Relaxed surfaces of N31Ti24 (Cmmm)

Miller indices refer to the conventional cell with roughly a = 4.2 Å, b = 12.6 Å, c = 22.4 Å. A slab's termination, or an adsorbate's site, needn't be the most stable one. Unless it was free, the lattice is the bulk crystal's, which may come from another functional.

A (001) slab (31 N and 24 Ti atoms), relaxed in r2SCAN:
55
Lattice="4.1508 0 0 2.0754 6.2857 0 0 0 38.1889" pbc="T T F"
N 4.151 4.038 7.284
N 4.151 4.108 8.379
N 2.075 0.019 10.454
N 4.151 2.092 10.661
N 2.075 4.193 10.65
Ti 4.151 0.009 10.803
Ti 2.075 2.041 10.812
Ti 4.151 4.24 10.758
N 4.151 0.005 12.728
N 2.075 2.152 12.746
N 4.151 4.142 12.743
Ti 4.151 1.985 12.776
Ti 2.075 4.314 12.761
Ti 0 0.001 14.742
Ti 2.075 2.029 14.807
Ti 4.151 4.262 14.794
N 2.075 0.002 14.937
N 4.151 2.102 14.878
N 2.075 4.188 14.872
N 0 0.001 16.901
N 2.075 2.097 16.983
N 4.151 4.191 16.983
Ti 2.075 0 17.111
Ti 4.151 2.032 17.055
Ti 2.075 4.257 17.056
N 2.075 0 19.094
Ti 2.075 1.973 19.095
N 4.151 2.159 19.094
N 2.075 4.127 19.095
Ti 4.151 4.313 19.094
Ti 2.075 0 21.078
Ti 4.151 2.029 21.133
Ti 2.075 4.254 21.134
N 2.075 2.095 21.206
N 4.151 4.189 21.206
N 2.075 6.285 21.288
N 4.151 2.098 23.317
N 2.075 4.184 23.311
N 4.151 6.284 23.251
Ti 2.075 2.024 23.395
Ti 4.151 4.257 23.382
Ti 2.075 6.285 23.447
Ti 4.151 1.971 25.428
N 2.075 2.144 25.445
N 4.151 4.134 25.443
Ti 2.075 4.301 25.413
N 2.075 6.281 25.461
Ti 2.075 2.046 27.431
Ti 4.151 4.245 27.377
Ti 2.075 6.276 27.386
N 4.151 2.093 27.538
N 2.075 4.194 27.528
N 4.151 6.266 27.735
N 2.075 2.178 29.81
N 2.075 2.248 30.904

A (010) slab (62 N and 48 Ti atoms), relaxed in r2SCAN:
110
Lattice="4.1508 0 0 0 22.3812 0 0 0 25.3026" pbc="T T F"
N 2.075 0.553 7.158
N 2.075 4.913 7.242
N 0 11.191 7.177
N 2.075 17.468 7.242
N 2.075 21.828 7.158
N 0 7.026 7.38
N 2.075 9.101 7.383
N 2.075 13.28 7.383
N 0 15.356 7.38
N 0 2.89 7.485
Ti 0 9.142 7.54
Ti 2.075 11.191 7.525
Ti 0 13.239 7.54
N 0 19.491 7.485
Ti 2.075 2.968 7.608
Ti 0 4.933 7.552
Ti 2.075 6.977 7.553
Ti 2.075 15.404 7.553
Ti 0 17.448 7.552
Ti 2.075 19.413 7.608
N 2.075 2.673 9.488
Ti 0 2.976 9.535
N 0 4.892 9.486
Ti 0 6.891 9.525
N 2.075 7.055 9.484
N 0 9.044 9.479
Ti 2.075 9.222 9.51
N 2.075 11.191 9.459
Ti 2.075 13.159 9.51
N 0 13.337 9.479
N 2.075 15.326 9.484
Ti 0 15.49 9.525
N 0 17.489 9.486
Ti 0 19.406 9.535
N 2.075 19.708 9.488
N 2.075 0.555 11.547
Ti 0 4.906 11.498
Ti 2.075 6.927 11.542
Ti 0 9.167 11.536
Ti 2.075 11.191 11.469
Ti 0 13.214 11.536
Ti 2.075 15.454 11.542
Ti 0 17.475 11.498
N 2.075 21.827 11.547
N 0 2.794 11.598
Ti 2.075 2.888 11.596
N 0 7.005 11.615
N 2.075 9.091 11.606
N 2.075 13.291 11.606
N 0 15.376 11.615
Ti 2.075 19.493 11.596
N 0 19.587 11.598
N 2.075 4.882 11.662
N 0 11.191 11.67
N 2.075 17.499 11.662
N 0 4.882 13.641
N 2.075 11.191 13.632
N 0 17.499 13.641
N 2.075 2.794 13.704
Ti 0 2.888 13.707
N 2.075 7.005 13.687
N 0 9.091 13.696
N 0 13.291 13.696
N 2.075 15.376 13.687
Ti 0 19.493 13.707
N 2.075 19.587 13.704
N 0 0.555 13.756
Ti 2.075 4.906 13.804
Ti 0 6.927 13.761
Ti 2.075 9.167 13.767
Ti 0 11.191 13.834
Ti 2.075 13.214 13.767
Ti 0 15.454 13.761
Ti 2.075 17.475 13.804
N 0 21.827 13.756
N 0 2.673 15.814
Ti 2.075 2.976 15.767
N 2.075 4.892 15.817
Ti 2.075 6.891 15.778
N 0 7.055 15.818
N 2.075 9.044 15.823
Ti 0 9.222 15.793
N 0 11.191 15.844
Ti 0 13.159 15.793
N 2.075 13.337 15.823
N 0 15.326 15.818
Ti 2.075 15.49 15.778
N 2.075 17.489 15.817
Ti 2.075 19.406 15.767
N 0 19.708 15.814
Ti 0 2.968 17.695
Ti 0 19.413 17.695
N 2.075 2.89 17.817
Ti 2.075 4.933 17.75
Ti 0 6.977 17.75
Ti 2.075 9.142 17.763
Ti 0 11.191 17.778
Ti 2.075 13.239 17.763
Ti 0 15.404 17.75
Ti 2.075 17.448 17.75
N 2.075 19.491 17.817
N 2.075 7.026 17.922
N 0 9.101 17.919
N 0 13.28 17.919
N 2.075 15.356 17.922
N 0 0.553 18.145
N 0 4.913 18.061
N 2.075 11.191 18.125
N 0 17.468 18.061
N 0 21.828 18.145

A (100) slab (155 N and 120 Ti atoms), relaxed in r2SCAN:
275
Lattice="12.5714 0 0 0 22.3812 0 0 0 23.0016" pbc="T T F"
N 4.167 0.555 7.029
N 8.405 0.555 7.029
N 4.167 21.826 7.029
N 8.405 21.826 7.029
N 6.286 11.191 7.057
N 0 4.903 7.177
N 0 17.478 7.177
N 2.088 6.992 7.307
N 10.483 6.992 7.307
N 6.286 7.128 7.317
N 0 8.955 7.317
N 4.192 9.089 7.304
N 8.38 9.089 7.304
N 2.232 11.191 7.306
N 10.339 11.191 7.306
N 4.192 13.293 7.304
N 8.38 13.293 7.304
N 0 13.427 7.317
N 6.286 15.253 7.317
N 2.088 15.39 7.307
N 10.483 15.39 7.307
N 2.027 2.903 7.374
N 10.544 2.903 7.374
N 4.087 4.88 7.358
N 8.485 4.88 7.358
Ti 4.264 6.981 7.423
Ti 8.307 6.981 7.423
Ti 2.046 9.155 7.411
Ti 6.286 9.156 7.447
Ti 10.526 9.155 7.411
Ti 4.248 11.191 7.442
Ti 8.324 11.191 7.442
Ti 2.046 13.226 7.411
Ti 6.286 13.225 7.447
Ti 10.526 13.226 7.411
Ti 4.264 15.4 7.423
Ti 8.307 15.4 7.423
N 4.087 17.501 7.358
N 8.485 17.501 7.358
N 2.027 19.479 7.374
N 10.544 19.479 7.374
N 6.286 2.65 7.482
Ti 4.322 2.939 7.483
Ti 8.249 2.939 7.483
Ti 0 3.03 7.518
Ti 2.088 4.905 7.487
Ti 10.484 4.905 7.487
Ti 0 6.967 7.471
Ti 0 15.414 7.471
Ti 2.088 17.476 7.487
Ti 10.484 17.476 7.487
Ti 0 19.351 7.518
Ti 4.322 19.442 7.483
Ti 8.249 19.442 7.483
N 6.286 19.732 7.482
N 2.095 0.558 9.379
N 10.476 0.558 9.379
N 0 2.686 9.417
N 4.209 2.795 9.391
N 8.363 2.795 9.391
N 2.147 4.883 9.419
N 10.424 4.883 9.419
Ti 6.286 6.859 9.436
N 0 7.043 9.409
N 4.193 7.003 9.388
N 8.379 7.003 9.388
N 2.096 9.092 9.384
N 6.286 9.05 9.399
N 10.475 9.092 9.384
Ti 0 9.229 9.434
Ti 4.248 9.161 9.433
Ti 8.323 9.161 9.433
N 0 11.191 9.421
Ti 1.965 11.191 9.418
N 4.146 11.191 9.4
N 8.426 11.191 9.4
Ti 10.606 11.191 9.418
Ti 0 13.153 9.434
Ti 4.248 13.22 9.433
Ti 8.323 13.22 9.433
N 2.096 13.289 9.384
N 6.286 13.331 9.399
N 10.475 13.289 9.384
N 0 15.338 9.409
N 4.193 15.379 9.388
N 8.379 15.379 9.388
Ti 6.286 15.522 9.436
N 2.147 17.498 9.419
N 10.424 17.498 9.419
N 4.209 19.586 9.391
N 8.363 19.586 9.391
N 0 19.696 9.417
N 2.095 21.823 9.379
N 10.476 21.823 9.379
Ti 2.058 2.827 9.456
Ti 10.514 2.827 9.456
Ti 6.286 2.954 9.497
Ti 4.312 4.906 9.477
N 6.286 4.885 9.483
Ti 8.26 4.906 9.477
Ti 2.044 6.948 9.455
Ti 10.527 6.948 9.455
Ti 2.044 15.434 9.455
Ti 10.527 15.434 9.455
Ti 4.312 17.475 9.477
N 6.286 17.496 9.483
Ti 8.26 17.475 9.477
Ti 6.286 19.428 9.497
Ti 2.058 19.554 9.456
Ti 10.514 19.554 9.456
N 4.2 0.556 11.501
N 8.371 0.556 11.501
N 6.286 2.58 11.501
N 2.077 2.757 11.501
Ti 4.238 2.842 11.501
Ti 8.333 2.842 11.501
N 10.494 2.757 11.501
Ti 0 2.955 11.501
N 0 4.862 11.501
Ti 1.986 4.885 11.501
N 4.111 4.869 11.501
N 8.46 4.869 11.501
Ti 10.586 4.885 11.501
Ti 0 6.855 11.501
Ti 4.267 6.938 11.501
Ti 8.304 6.938 11.501
N 2.108 7 11.501
N 10.463 7 11.501
N 6.286 7.088 11.501
N 0 9.004 11.501
N 4.18 9.083 11.501
N 8.391 9.083 11.501
Ti 2.026 9.174 11.501
Ti 6.286 9.225 11.501
Ti 10.546 9.174 11.501
N 2.178 11.191 11.501
Ti 4.317 11.191 11.501
N 6.286 11.191 11.501
Ti 8.255 11.191 11.501
N 10.393 11.191 11.501
Ti 2.026 13.207 11.501
Ti 6.286 13.157 11.501
Ti 10.546 13.207 11.501
N 4.18 13.298 11.501
N 8.391 13.298 11.501
N 0 13.378 11.501
N 6.286 15.294 11.501
N 2.108 15.381 11.501
Ti 4.267 15.444 11.501
Ti 8.304 15.444 11.501
N 10.463 15.381 11.501
Ti 0 15.526 11.501
N 0 17.519 11.501
Ti 1.986 17.496 11.501
N 4.111 17.512 11.501
N 8.46 17.512 11.501
Ti 10.586 17.496 11.501
Ti 0 19.426 11.501
Ti 4.238 19.539 11.501
Ti 8.333 19.539 11.501
N 2.077 19.624 11.501
N 10.494 19.624 11.501
N 6.286 19.801 11.501
N 4.2 21.825 11.501
N 8.371 21.825 11.501
Ti 2.058 2.827 13.546
Ti 10.514 2.827 13.546
Ti 6.286 2.954 13.504
Ti 4.312 4.906 13.524
N 6.286 4.885 13.518
Ti 8.26 4.906 13.524
Ti 2.044 6.948 13.547
Ti 10.527 6.948 13.547
Ti 2.044 15.434 13.547
Ti 10.527 15.434 13.547
Ti 4.312 17.475 13.524
N 6.286 17.496 13.518
Ti 8.26 17.475 13.524
Ti 6.286 19.428 13.504
Ti 2.058 19.554 13.546
Ti 10.514 19.554 13.546
N 2.095 0.558 13.623
N 10.476 0.558 13.623
N 0 2.686 13.584
N 4.209 2.795 13.611
N 8.363 2.795 13.611
N 2.147 4.883 13.582
N 10.424 4.883 13.582
Ti 6.286 6.859 13.566
N 0 7.043 13.593
N 4.193 7.003 13.614
N 8.379 7.003 13.614
N 2.096 9.092 13.617
N 6.286 9.05 13.603
N 10.475 9.092 13.617
Ti 0 9.229 13.567
Ti 4.248 9.161 13.569
Ti 8.323 9.161 13.569
N 0 11.191 13.58
Ti 1.965 11.191 13.584
N 4.146 11.191 13.602
N 8.426 11.191 13.602
Ti 10.606 11.191 13.584
Ti 0 13.153 13.567
Ti 4.248 13.22 13.569
Ti 8.323 13.22 13.569
N 2.096 13.289 13.617
N 6.286 13.331 13.603
N 10.475 13.289 13.617
N 0 15.338 13.593
N 4.193 15.379 13.614
N 8.379 15.379 13.614
Ti 6.286 15.522 13.566
N 2.147 17.498 13.582
N 10.424 17.498 13.582
N 4.209 19.586 13.611
N 8.363 19.586 13.611
N 0 19.696 13.584
N 2.095 21.823 13.623
N 10.476 21.823 13.623
N 6.286 2.65 15.52
Ti 4.322 2.939 15.519
Ti 8.249 2.939 15.519
Ti 0 3.03 15.483
Ti 2.088 4.905 15.515
Ti 10.484 4.905 15.515
Ti 0 6.967 15.53
Ti 0 15.414 15.53
Ti 2.088 17.476 15.515
Ti 10.484 17.476 15.515
Ti 0 19.351 15.483
Ti 4.322 19.442 15.519
Ti 8.249 19.442 15.519
N 6.286 19.732 15.52
N 2.027 2.903 15.628
N 10.544 2.903 15.628
N 4.087 4.88 15.643
N 8.485 4.88 15.643
Ti 4.264 6.981 15.578
Ti 8.307 6.981 15.578
Ti 2.046 9.155 15.591
Ti 6.286 9.156 15.555
Ti 10.526 9.155 15.591
Ti 4.248 11.191 15.56
Ti 8.324 11.191 15.56
Ti 2.046 13.226 15.591
Ti 6.286 13.225 15.555
Ti 10.526 13.226 15.591
Ti 4.264 15.4 15.578
Ti 8.307 15.4 15.578
N 4.087 17.501 15.643
N 8.485 17.501 15.643
N 2.027 19.479 15.628
N 10.544 19.479 15.628
N 2.088 6.992 15.695
N 10.483 6.992 15.695
N 6.286 7.128 15.685
N 0 8.955 15.685
N 4.192 9.089 15.698
N 8.38 9.089 15.698
N 2.232 11.191 15.695
N 10.339 11.191 15.695
N 4.192 13.293 15.698
N 8.38 13.293 15.698
N 0 13.427 15.685
N 6.286 15.253 15.685
N 2.088 15.39 15.695
N 10.483 15.39 15.695
N 0 4.903 15.824
N 0 17.478 15.824
N 6.286 11.191 15.944
N 4.167 0.555 15.973
N 8.405 0.555 15.973
N 4.167 21.826 15.973
N 8.405 21.826 15.973

A (021) slab (62 N and 48 Ti atoms), relaxed in r2SCAN with the first 56 atoms held:
110
Lattice="4.1508 0 0 2.0754 23.2471 0 0 0 29.3084" pbc="T T F"
N 4.151 15.872 11.628
Ti 2.075 22.509 11.831
N 2.075 7.198 11.907
Ti 4.151 7.288 11.925
N 4.151 22.562 11.986
N 2.075 13.758 12.222
Ti 4.151 13.963 12.165
Ti 4.151 20.555 12.417
N 4.151 5.076 12.527
N 2.075 20.505 12.506
N 4.151 4.01 12.826
Ti 2.075 11.685 12.804
N 4.151 11.87 12.752
Ti 2.075 18.378 13.036
N 4.151 18.474 13.076
N 2.075 9.751 13.348
N 2.075 1.876 13.402
Ti 4.151 1.809 13.464
Ti 4.151 16.405 13.524
N 2.075 16.456 13.706
Ti 2.075 7.908 13.865
N 2.075 23.097 13.892
N 4.151 7.596 13.953
Ti 2.075 14.466 14.135
Ti 4.151 23.133 14.052
N 4.151 14.405 14.219
N 4.151 21.07 14.519
Ti 2.075 21.16 14.569
Ti 4.151 12.285 14.739
N 2.075 12.374 14.789
N 2.075 19.04 15.09
Ti 4.151 18.979 15.174
Ti 2.075 10.312 15.257
Ti 2.075 2.29 15.443
N 4.151 2.601 15.356
N 4.151 10.348 15.417
N 4.151 16.988 15.602
Ti 4.151 8.388 15.845
Ti 2.075 17.04 15.784
N 2.075 8.322 15.907
N 2.075 0.446 15.961
N 2.075 14.971 16.233
Ti 4.151 15.066 16.273
N 4.151 6.187 16.482
Ti 4.151 21.759 16.504
N 2.075 21.574 16.556
N 4.151 5.121 16.782
N 4.151 12.94 16.803
Ti 2.075 12.889 16.892
Ti 2.075 19.482 17.144
N 4.151 19.687 17.086
N 2.075 10.883 17.322
Ti 4.151 2.91 17.383
N 2.075 2.999 17.402
Ti 4.151 10.935 17.477
N 2.075 17.572 17.68
N 4.151 0.021 7.401
Ti 4.151 23.166 7.585
N 4.151 21.25 7.768
Ti 2.075 21.314 8.066
N 2.075 19.269 8.46
Ti 4.151 19.355 8.622
N 4.151 17.277 9.042
Ti 2.075 17.296 9.201
N 2.075 0.8 9.292
Ti 4.151 0.529 9.398
N 2.075 15.214 9.427
Ti 4.151 15.321 9.757
N 2.075 21.926 9.901
N 2.075 4.405 10.072
N 4.151 13.251 10.171
Ti 2.075 13.335 10.312
N 4.151 19.844 10.491
Ti 2.075 20.017 10.488
N 2.075 3.423 10.567
N 2.075 11.233 10.73
Ti 4.151 11.231 10.909
N 2.075 17.929 11.035
N 4.151 9.128 11.136
Ti 4.151 17.769 11.113
N 4.151 1.298 11.347
Ti 2.075 1.191 11.36
Ti 2.075 9.238 11.455
Ti 2.075 0.959 17.853
Ti 2.075 9.006 17.949
N 4.151 8.899 17.961
N 4.151 1.07 18.172
Ti 2.075 15.676 18.195
N 4.151 15.515 18.274
Ti 2.075 22.214 18.399
N 4.151 22.211 18.578
N 2.075 6.774 18.742
Ti 4.151 13.427 18.82
N 2.075 13.601 18.817
Ti 4.151 20.109 18.996
N 2.075 20.194 19.137
N 2.075 5.793 19.236
N 4.151 11.519 19.407
Ti 2.075 18.123 19.551
Ti 4.151 9.668 19.91
N 4.151 18.231 19.882
N 2.075 9.398 20.016
Ti 4.151 16.149 20.108
N 2.075 16.167 20.266
Ti 2.075 14.09 20.686
N 4.151 14.176 20.849
Ti 4.151 12.131 21.242
N 2.075 12.194 21.541
Ti 2.075 10.278 21.724
N 4.151 10.176 21.908

A (041) slab (124 N and 96 Ti atoms), relaxed in r2SCAN with the first 128 atoms held:
220
Lattice="4.1508 0 0 2.0754 45.2017 0 0 0 30.495" pbc="T T F"
Ti 4.151 13.43 11.741
Ti 2.075 27.675 11.729
Ti 2.075 42.418 11.668
N 4.151 27.355 11.774
N 4.151 42.449 11.829
N 4.151 11.32 11.909
Ti 2.075 11.409 11.961
Ti 4.151 40.403 11.987
N 2.075 40.341 12.069
N 2.075 9.231 12.202
Ti 4.151 9.169 12.283
Ti 2.075 38.163 12.309
N 4.151 7.123 12.441
N 4.151 38.252 12.362
Ti 2.075 21.897 12.541
N 4.151 22.217 12.496
Ti 4.151 36.142 12.529
Ti 2.075 7.154 12.602
N 2.075 36.168 12.716
N 2.075 5.071 12.806
Ti 4.151 5.157 12.836
N 2.075 20 12.807
Ti 2.075 34.138 12.874
N 4.151 34.067 12.949
N 4.151 2.885 13.136
N 4.151 17.821 13.113
Ti 2.075 18.011 13.087
Ti 4.151 31.896 13.182
N 2.075 31.978 13.243
N 4.151 1.788 13.29
Ti 4.151 15.668 13.416
N 2.075 15.879 13.386
Ti 2.075 29.871 13.43
N 4.151 29.886 13.594
Ti 2.075 44.723 13.628
N 4.151 44.797 13.575
N 4.151 13.704 13.691
N 2.075 27.812 13.808
Ti 4.151 27.887 13.755
N 2.075 42.724 13.789
N 2.075 11.529 13.997
Ti 4.151 11.74 13.967
Ti 4.151 42.739 13.952
N 4.151 25.62 14.092
N 4.151 40.632 14.14
N 4.151 24.523 14.246
Ti 2.075 40.714 14.201
Ti 2.075 9.397 14.296
N 4.151 9.587 14.269
N 2.075 38.543 14.433
Ti 4.151 22.252 14.546
Ti 4.151 38.472 14.508
N 2.075 7.408 14.576
N 2.075 22.337 14.577
N 4.151 36.442 14.666
Ti 2.075 5.511 14.842
Ti 2.075 20.254 14.781
N 4.151 5.191 14.887
N 4.151 20.285 14.942
Ti 2.075 36.468 14.853
N 2.075 34.358 15.021
Ti 4.151 18.239 15.099
Ti 4.151 34.447 15.073
N 2.075 18.177 15.181
N 4.151 32.269 15.314
Ti 2.075 15.999 15.422
Ti 2.075 32.207 15.396
N 4.151 16.089 15.474
N 4.151 0.053 15.608
Ti 4.151 13.978 15.642
N 2.075 30.161 15.553
Ti 4.151 30.192 15.714
Ti 4.151 44.935 15.653
N 2.075 14.004 15.829
N 4.151 28.109 15.918
Ti 2.075 28.195 15.949
N 4.151 43.038 15.92
Ti 2.075 11.975 15.987
N 4.151 11.903 16.062
N 2.075 25.923 16.249
N 2.075 40.859 16.226
Ti 4.151 41.049 16.199
Ti 4.151 9.732 16.294
N 2.075 9.814 16.355
N 2.075 24.826 16.403
Ti 2.075 7.708 16.543
Ti 2.075 38.706 16.528
N 4.151 38.917 16.498
N 4.151 7.722 16.706
Ti 2.075 22.56 16.74
N 4.151 22.634 16.687
N 2.075 36.742 16.804
N 2.075 5.649 16.92
Ti 4.151 5.723 16.867
N 2.075 20.561 16.901
Ti 4.151 20.575 17.065
N 4.151 34.567 17.109
Ti 2.075 34.778 17.079
N 4.151 3.456 17.205
N 4.151 18.468 17.252
Ti 2.075 18.55 17.313
N 4.151 2.359 17.359
Ti 4.151 32.435 17.408
N 2.075 32.625 17.382
N 2.075 16.379 17.546
Ti 4.151 16.308 17.621
Ti 4.151 0.088 17.659
N 2.075 0.174 17.689
N 4.151 30.446 17.688
N 4.151 14.278 17.779
Ti 4.151 43.292 17.893
Ti 2.075 14.304 17.966
N 2.075 28.229 17.999
Ti 4.151 28.549 17.954
N 2.075 12.194 18.133
N 2.075 43.323 18.054
Ti 4.151 12.283 18.186
Ti 2.075 41.277 18.212
N 4.151 41.215 18.293
N 4.151 10.105 18.426
Ti 2.075 10.043 18.508
Ti 4.151 39.037 18.534
N 2.075 39.126 18.586
N 2.075 7.997 18.666
N 2.075 23.091 18.721
Ti 4.151 8.028 18.827
Ti 4.151 22.771 18.766
Ti 2.075 37.016 18.754
N 2.075 43.765 7.379
N 4.151 41.715 7.473
Ti 4.151 43.639 7.549
Ti 2.075 41.739 7.777
N 2.075 39.659 7.893
Ti 4.151 39.725 8.066
N 4.151 37.609 8.198
N 2.075 35.515 8.283
Ti 2.075 37.606 8.358
Ti 4.151 35.57 8.626
N 4.151 33.479 8.774
Ti 2.075 33.538 8.923
N 2.075 31.416 9.055
N 4.151 29.301 9.217
Ti 4.151 31.391 9.234
Ti 2.075 43.999 9.427
N 4.151 44.282 9.359
Ti 2.075 29.362 9.514
N 4.151 25.004 9.703
N 2.075 27.33 9.719
N 2.075 42.098 9.678
Ti 4.151 27.422 9.841
N 4.151 23.907 9.857
N 4.151 39.951 9.983
Ti 2.075 40.127 10.004
Ti 4.151 37.806 10.319
N 2.075 37.981 10.262
N 2.075 21.67 10.513
N 4.151 35.845 10.539
N 2.075 2.544 10.617
N 4.151 19.639 10.585
Ti 4.151 21.618 10.657
Ti 2.075 19.666 10.886
N 2.075 33.711 10.858
Ti 4.151 33.899 10.864
N 2.075 1.504 10.975
N 2.075 17.556 11.005
N 4.151 31.74 11.136
Ti 4.151 17.628 11.176
Ti 2.075 31.577 11.197
N 4.151 15.491 11.304
N 2.075 13.366 11.389
N 2.075 29.58 11.435
Ti 2.075 15.487 11.472
Ti 4.151 44.393 11.46
N 2.075 44.5 11.462
N 4.151 5.946 19.033
Ti 2.075 6.054 19.035
Ti 4.151 34.96 19.023
N 4.151 20.866 19.06
N 4.151 37.08 19.106
N 2.075 34.955 19.191
Ti 4.151 18.869 19.298
Ti 2.075 32.818 19.319
N 2.075 18.707 19.359
N 2.075 3.74 19.52
N 4.151 32.89 19.49
Ti 2.075 16.547 19.631
N 4.151 16.735 19.637
Ti 4.151 30.781 19.609
Ti 2.075 28.828 19.838
N 2.075 2.701 19.878
N 2.075 30.807 19.91
N 2.075 14.601 19.956
N 4.151 28.776 19.982
N 4.151 12.465 20.233
Ti 2.075 12.641 20.176
Ti 4.151 10.319 20.491
N 2.075 10.495 20.512
N 2.075 26.539 20.638
Ti 2.075 23.024 20.654
N 4.151 8.348 20.817
N 4.151 23.116 20.776
N 2.075 25.442 20.792
Ti 4.151 21.084 20.982
N 2.075 6.164 21.136
Ti 4.151 6.447 21.068
Ti 2.075 19.055 21.261
N 2.075 21.145 21.278
N 4.151 19.03 21.44
Ti 4.151 16.908 21.572
N 2.075 16.967 21.721
Ti 2.075 14.877 21.869
Ti 4.151 12.84 22.137
N 4.151 14.931 22.213
N 2.075 12.837 22.297
Ti 2.075 10.721 22.429
N 4.151 10.787 22.602
Ti 4.151 8.708 22.718
Ti 2.075 6.807 22.946
N 2.075 8.731 23.022
N 4.151 6.681 23.116
